Relaxed structures: P4/mmm SrNb4O6(001) on P4/mmm MnPt(001)

1 cell of SrNb4O6(001) on 1 of MnPt(001), with [010] along [110]; the film is strained by −4.0% and −4.0% in the plane and +2.3% along its normal. The learned potential PET-MAD placed the film on the substrate, for up to three pairs of terminations. DFT then relaxed up to 6 Å on each side of the interface, with the rest of the substrate held and the rest of the film rigid, and the same atoms of each slab alone.

The interface (8 Mn, 8 Nb, 12 O, 8 Pt and 2 Sr atoms), relaxed in r2SCAN+rVV10:
38
Lattice="3.9959 0 0 0 3.9959 0 0 0 43.2" pbc="T T F"
Pt 1.998 0 6.922
Pt 0 1.998 6.922
Mn 0 0 8.747
Mn 1.998 1.998 8.747
Pt 1.998 0 10.571
Pt 0 1.998 10.571
Mn 0 0 12.396
Mn 1.998 1.998 12.396
Pt 1.998 0 14.22
Pt 0 1.998 14.22
Mn 0 0 16.017
Mn 1.998 1.998 16.017
Pt 0.001 1.998 17.853
Pt 1.999 3.996 17.863
Mn 1.999 1.997 19.61
Mn 0.001 3.995 19.61
O 0.001 0 21.755
Nb 0 1.998 21.812
O 1.998 2.001 21.755
Nb 0 0 23.861
Nb 1.998 1.998 23.861
O 1.998 0 24.03
O 3.994 0 26.044
O 1.997 1.996 26.044
Nb 3.995 1.998 26.025
O 1.997 0.002 28.114
Nb 1.997 1.999 28.209
Nb 3.995 3.994 28.207
Nb 3.995 1.998 30.215
O 1.998 1.999 30.37
O 3.991 3.995 30.369
Sr 1.999 0.001 32.179
O 3.99 1.994 32.368
Nb 0 1.997 34.348
O 1.997 1.999 34.363
O 3.994 3.994 34.363
Sr 2.005 0.005 36.119
O 3.985 1.986 36.352

The strained slab of P4/mmm SrNb4O6(001) alone (8 Nb, 12 O and 2 Sr atoms), relaxed in r2SCAN+rVV10:
22
Lattice="3.9959 0 0 0 3.9959 0 0 0 28" pbc="T T F"
O 0.004 0.001 6.691
O 2.002 2 6.691
Nb 0.004 1.999 6.776
Nb 0.004 0 8.758
Nb 2.002 1.999 8.758
O 2.002 0.001 9.005
O 0.004 0.002 11.003
Nb 0.004 2 10.999
O 2.002 2 11.003
O 2.002 0.003 13.079
Nb 2.002 2.001 13.174
Nb 0.004 3.995 13.172
Nb 0.005 1.999 15.18
O 0.001 0.001 15.334
O 2.003 2 15.335
Sr 2.004 0.003 17.144
O 3.995 1.996 17.333
Nb 0.006 1.999 19.313
O 2.003 2.001 19.328
O 0.004 3.995 19.328
Sr 2.011 0.007 21.084
O 3.99 1.987 21.317
